Relaxed structures: Fm-3m SrSe(100) on I4/mmm Sr2TiO4(001)

4 cells of SrSe(100) on 5 of Sr2TiO4(001), with [01-1] along [2-10]; the film is strained by −1.8% and −1.8% in the plane and +0.8% along its normal. The learned potential PET-MAD placed the film on the substrate, for up to three pairs of terminations. DFT then relaxed up to 6 Å on each side of the interface, with the rest of the substrate held and the rest of the film rigid, and the same atoms of each slab alone.

The interface (60 O, 24 Se, 54 Sr and 15 Ti atoms), relaxed in r2SCAN+rVV10:
153
Lattice="3.8813 7.7626 0 -7.7626 3.8813 0 0 0 50.4" pbc="T T F"
O -3.888 3.88 7.545
O -0.007 3.88 7.545
O -3.888 7.762 7.545
O -0.007 7.762 7.545
O 3.874 7.762 7.545
Sr -1.936 1.946 7.711
Sr -5.817 5.828 7.711
Sr -1.936 5.828 7.711
Sr 1.946 5.828 7.711
Sr -1.936 9.709 7.711
Ti 0.002 0.004 9.485
O -3.884 1.941 9.497
O -0.003 1.942 9.497
O -5.825 3.882 9.498
Ti -3.879 3.885 9.485
O -1.944 3.882 9.498
Ti 0.002 3.885 9.485
O 1.937 3.883 9.498
O -3.884 5.823 9.497
O -0.003 5.823 9.497
Ti -3.879 7.767 9.485
O -1.944 7.764 9.498
Ti 0.002 7.767 9.485
O 1.937 7.764 9.498
O -3.884 9.704 9.497
Sr -1.939 1.944 11.343
Sr -5.82 5.825 11.343
Sr -1.939 5.825 11.343
Sr 1.942 5.825 11.343
Sr -1.939 9.706 11.343
O -3.886 3.882 11.498
O -0.005 3.882 11.498
O -3.886 7.764 11.498
O -0.005 7.763 11.498
O 3.876 7.763 11.498
O -1.941 1.941 13.811
O -5.822 5.822 13.811
O -1.941 5.822 13.811
O 1.941 5.822 13.811
O -1.941 9.703 13.811
Sr 0 0 13.97
Sr -3.881 3.881 13.97
Sr 0 3.881 13.97
Sr -3.881 7.763 13.97
Sr 0 7.763 13.97
O -3.881 1.941 15.8
Ti -1.941 1.941 15.8
O 0 1.941 15.8
O -5.822 3.881 15.8
O -1.941 3.881 15.8
O 1.941 3.881 15.8
Ti -5.822 5.822 15.8
O -3.881 5.822 15.8
Ti -1.941 5.822 15.8
O 0 5.822 15.8
Ti 1.941 5.822 15.8
O -1.941 7.763 15.8
O 1.941 7.763 15.8
O -3.881 9.703 15.8
Ti -1.941 9.703 15.8
Sr 0 0 17.631
Sr -3.881 3.881 17.631
Sr 0 3.881 17.631
Sr -3.881 7.763 17.631
Sr 0 7.763 17.631
O -1.941 1.941 17.79
O -5.822 5.822 17.79
O -1.941 5.822 17.79
O 1.941 5.822 17.79
O -1.941 9.703 17.79
O -7.75 3.896 20.087
O -3.863 3.868 20.088
O 0.001 3.879 20.14
O -0.009 7.745 20.087
O -3.895 7.772 20.086
Sr -1.95 5.859 20.25
Sr -1.938 9.703 20.247
Sr -1.977 1.926 20.25
Sr -5.808 5.783 20.25
Sr 1.98 5.835 20.25
Ti 0.002 3.879 22.03
O -3.879 5.82 22.003
O 1.942 7.761 22.004
O -3.88 1.958 22.1
O -5.838 3.879 22.101
Ti -3.884 3.912 22.118
Ti -3.872 7.731 22.115
O -1.919 7.762 22.096
Ti 0.033 7.768 22.12
Ti 3.851 7.756 22.119
O -3.878 9.683 22.095
O -0.011 1.957 22.153
O -1.919 3.892 22.153
O 1.924 3.866 22.15
O 0.016 5.8 22.154
Sr -1.941 9.707 23.809
Sr -1.983 2.013 23.929
Sr 1.986 5.742 23.925
Sr -5.889 5.78 23.925
Sr -1.863 5.865 23.927
O -3.937 3.998 24.023
O -3.817 7.647 24.016
O 3.765 7.695 24.02
O 0.115 7.821 24.021
O 0.006 3.872 24.34
Sr 0.011 3.854 26.795
Se -2.894 2.822 27.126
Se -6.724 4.824 27.124
Se -1.015 6.754 27.126
Se -4.846 8.756 27.125
Sr -3.87 5.784 27.219
Sr 1.956 7.732 27.219
Sr -1.929 9.667 27.427
Sr -2.86 2.883 30.28
Se 0.012 3.847 30.275
Sr -6.787 4.856 30.279
Se -3.869 5.787 30.294
Sr -0.951 6.719 30.279
Se 1.953 7.728 30.294
Sr -4.879 8.691 30.278
Se -1.929 9.669 30.368
Se -2.899 2.876 33.431
Sr 0.012 3.847 33.431
Se -6.78 4.817 33.431
Sr -3.869 5.787 33.431
Se -0.958 6.758 33.431
Sr 1.953 7.728 33.431
Se -4.839 8.698 33.431
Sr -1.928 9.668 33.431
Sr -2.899 2.876 36.581
Se 0.012 3.847 36.581
Sr -6.78 4.817 36.581
Se -3.869 5.787 36.581
Sr -0.958 6.758 36.581
Se 1.953 7.728 36.581
Sr -4.839 8.698 36.581
Se -1.928 9.668 36.581
Se -2.898 2.88 39.705
Sr 0.015 3.851 39.731
Se -6.78 4.821 39.705
Sr -3.866 5.791 39.731
Se -0.958 6.762 39.705
Sr 1.956 7.732 39.731
Se -4.839 8.702 39.705
Sr -1.926 9.672 39.731
Sr -2.898 2.88 42.785
Sr -6.78 4.821 42.785
Sr -0.958 6.761 42.785
Sr -4.839 8.702 42.785
Se 0.012 3.851 42.87
Se -3.869 5.791 42.87
Se 1.953 7.732 42.87
Se -1.928 9.673 42.87

The strained slab of Fm-3m SrSe(100) alone (24 Se and 24 Sr atoms), relaxed in r2SCAN+rVV10:
48
Lattice="3.8813 7.7626 0 -7.7626 3.8813 0 0 0 28.8" pbc="T T F"
Se -2.898 2.876 6.538
Se -6.779 4.816 6.538
Se -0.956 6.757 6.538
Se -4.838 8.697 6.538
Sr 0.014 3.845 6.619
Sr -3.867 5.786 6.622
Sr 1.955 7.727 6.622
Sr -1.927 9.667 6.623
Sr -2.897 2.874 9.673
Se 0.012 3.845 9.701
Sr -6.779 4.815 9.673
Se -3.869 5.786 9.7
Sr -0.957 6.755 9.673
Se 1.953 7.726 9.7
Sr -4.839 8.696 9.674
Se -1.928 9.667 9.699
Se -2.897 2.872 12.824
Sr 0.014 3.842 12.824
Se -6.779 4.812 12.824
Sr -3.868 5.783 12.824
Se -0.957 6.753 12.824
Sr 1.954 7.723 12.824
Se -4.838 8.694 12.824
Sr -1.927 9.664 12.824
Sr -2.897 2.872 15.973
Se 0.014 3.842 15.973
Sr -6.779 4.812 15.973
Se -3.868 5.783 15.973
Sr -0.957 6.753 15.973
Se 1.954 7.723 15.973
Sr -4.838 8.694 15.973
Se -1.927 9.664 15.973
Se -2.897 2.876 19.098
Sr 0.016 3.846 19.123
Se -6.778 4.816 19.098
Sr -3.865 5.787 19.123
Se -0.956 6.757 19.098
Sr 1.957 7.728 19.123
Se -4.838 8.698 19.098
Sr -1.924 9.668 19.123
Sr -2.897 2.875 22.178
Sr -6.778 4.816 22.178
Sr -0.957 6.757 22.178
Sr -4.838 8.697 22.178
Se 0.014 3.846 22.262
Se -3.868 5.787 22.262
Se 1.954 7.728 22.262
Se -1.927 9.668 22.262
